Relaxed surfaces of AgZn2GaS4 (Pmn21)

Miller indices refer to the conventional cell with roughly a = 7.8 Å, b = 6.7 Å, c = 6.3 Å. A slab's termination, or an adsorbate's site, needn't be the most stable one. Unless it was free, the lattice is the bulk crystal's, which may come from another functional.

A (110) slab (6 Ag, 6 Ga, 24 S and 12 Zn atoms), relaxed in r2SCAN:
48
Lattice="6.3618 0 0 0 10.236 0 0 0 28.6377" pbc="T T F"
S 0.551 2.385 7.179
S 4.059 10.057 7.548
Ag 2.913 1.995 7.661
Zn 6.135 0.484 8.087
S 0.855 5.879 8.414
Ga 0.091 3.784 8.865
S 4.121 3.788 9.011
Zn 2.993 5.743 9.077
S 0.945 9.352 9.511
Ga 3.232 9.511 9.544
Zn 0.043 7.275 10.077
S 4.074 7.439 10.079
S 0.887 3.063 10.896
Zn 3.231 2.869 10.981
S 3.84 0.641 11.309
Ag 0.006 0.701 11.28
S 0.644 6.594 12.264
Ag 3.158 6.551 12.288
Zn 0.039 4.348 12.637
S 4.06 4.217 12.707
Zn 3.211 10.18 13.465
S 0.866 10.122 13.554
Ga 0.041 8.037 13.938
S 4.117 8.108 14.053
S 0.936 3.432 14.585
Ga 3.222 3.503 14.7
S 4.047 1.418 15.084
Zn 0.03 1.36 15.173
S 0.879 7.323 15.931
Zn 3.22 7.192 16.001
Ag 6.339 4.989 16.35
S 3.825 4.946 16.374
S 0.659 0.663 17.328
Ag 3.187 0.603 17.358
S 4.068 8.477 17.742
Zn 0.05 8.671 17.657
S 0.893 4.101 18.559
Zn 3.224 4.266 18.561
Ga 0.051 2.029 19.094
S 4.125 2.188 19.127
Zn 6.174 5.797 19.56
S 0.94 7.752 19.626
Ga 3.272 7.756 19.773
S 4.036 5.661 20.223
Zn 2.954 0.82 20.551
Ag 6.094 9.545 20.976
S 0.878 1.483 21.09
S 3.731 9.155 21.459

A (120) slab (8 Ag, 8 Ga, 32 S and 16 Zn atoms), relaxed in r2SCAN:
64
Lattice="6.3618 0 0 0 16.9596 0 0 0 27.6073" pbc="T T F"
S 4.064 0.67 7.103
S 0.56 3.231 7.504
Zn 6.133 1.144 7.8
Ag 2.918 2.695 7.854
S 4.027 14.245 8.532
S 0.984 16.307 8.616
Ga 3.308 16.352 8.783
Zn 6.098 14.516 9.246
Ga 0.092 4.07 9.523
S 4.119 4.069 9.643
S 0.857 6.206 9.759
S 4.022 10.495 10.139
Zn 3.003 5.903 10.345
Ag 3.253 12.879 10.488
S 0.715 12.98 10.679
Ag 0.034 0.342 10.791
Zn 6.089 10.91 10.827
S 3.856 0.309 10.88
Zn 3.238 2.539 11.193
S 0.887 2.733 11.219
Zn 0.032 7.06 11.751
S 4.061 7.243 11.82
S 0.943 9.235 11.788
Ga 3.233 9.399 11.908
Ga 0.065 13.878 12.705
S 4.139 13.859 12.712
S 0.89 15.979 12.849
Zn 3.246 16.01 12.76
S 4.072 3.365 13.239
Zn 0.064 3.482 13.258
S 0.643 5.742 13.618
Ag 3.168 5.714 13.681
Ag 6.349 10.236 13.926
S 3.824 10.208 13.989
Zn 3.245 12.467 14.349
S 0.892 12.585 14.369
Zn 0.066 16.9 14.848
S 4.071 16.93 14.758
S 0.958 2.091 14.895
Ga 3.246 2.071 14.903
Ga 0.052 6.55 15.699
S 4.124 6.715 15.82
S 0.88 8.706 15.788
Zn 3.213 8.89 15.856
S 4.068 13.217 16.388
Zn 0.057 13.411 16.414
S 0.675 15.641 16.728
Zn 2.908 5.039 16.78
Ag 3.215 15.607 16.816
S 3.896 2.97 16.929
Ag 0.072 3.071 17.12
Zn 6.184 10.047 17.262
S 0.841 5.455 17.468
S 4.038 9.743 17.848
S 0.938 11.88 17.964
Ga 3.273 11.88 18.085
Zn 2.918 1.434 18.361
Ga 0.128 16.557 18.824
S 4.165 16.602 18.991
S 0.846 1.705 19.075
Ag 6.099 13.255 19.754
Zn 2.953 14.806 19.807
S 3.741 12.719 20.103
S 0.883 15.28 20.504

A (010) slab (4 Ag, 4 Ga, 16 S and 8 Zn atoms), relaxed in r2SCAN:
32
Lattice="6.3618 0 0 0 7.8071 0 0 0 25.496" pbc="T T F"
S 3.99 1.84 7.086
S 3.99 5.967 7.086
Zn 6.068 1.918 7.83
Zn 6.068 5.89 7.83
S 0.953 0 7.967
Ga 3.285 0 8.153
Ag 3.239 3.904 8.311
S 0.694 3.904 8.486
Ag 0 0 10.36
S 3.828 0 10.431
Ga 0.061 3.904 10.703
S 4.135 3.904 10.742
Zn 3.24 1.939 11.619
Zn 3.24 5.868 11.619
S 0.885 2.033 11.679
S 0.885 5.774 11.679
S 4.066 1.87 13.817
S 4.066 5.937 13.817
Zn 0.059 1.964 13.877
Zn 0.059 5.843 13.877
S 0.954 0 14.754
Ga 3.242 0 14.793
S 0.647 3.904 15.065
Ag 3.181 3.904 15.136
S 3.875 0 17.01
Ag 0.058 0 17.185
Ga 0.104 3.904 17.343
S 4.134 3.904 17.529
Zn 2.887 1.986 17.666
Zn 2.887 5.821 17.666
S 0.809 2.064 18.41
S 0.809 5.743 18.41

A (100) slab (4 Ag, 4 Ga, 16 S and 8 Zn atoms), relaxed in r2SCAN with the first 16 atoms held:
32
Lattice="6.3618 0 0 0 6.62 0 0 0 28.1795" pbc="T T F"
S 4.027 4.382 11.104
Zn 3.186 2.205 11.214
Zn 0.005 4.415 11.227
S 0.846 2.238 11.338
Ga 0.011 1.185 13.172
S 4.087 1.307 13.172
S 0.616 5.597 13.172
Ag 3.132 5.561 13.172
S 0.846 2.238 15.007
Zn 3.186 2.205 15.131
Zn 0.005 4.415 15.118
S 4.027 4.382 15.241
S 3.797 1.023 17.076
Ag 6.313 1.059 17.076
S 0.906 5.313 17.076
Ga 3.192 5.435 17.076
S 0.83 2.136 6.867
S 4.021 4.372 7.4
Zn 2.84 2.424 7.74
Zn 6.223 3.882 7.824
Ag 0.048 1.2 9.071
Ga 3.201 5.423 9.242
S 3.844 1.017 9.287
S 0.889 5.354 9.28
S 4.012 4.385 18.913
Zn 3.229 2.177 19.067
Zn 6.359 4.428 19.061
S 0.872 2.264 19.166
Ga 6.088 0.854 20.467
Ag 2.928 5.947 20.575
S 0.543 5.528 21.021
S 4.083 1.456 21.082
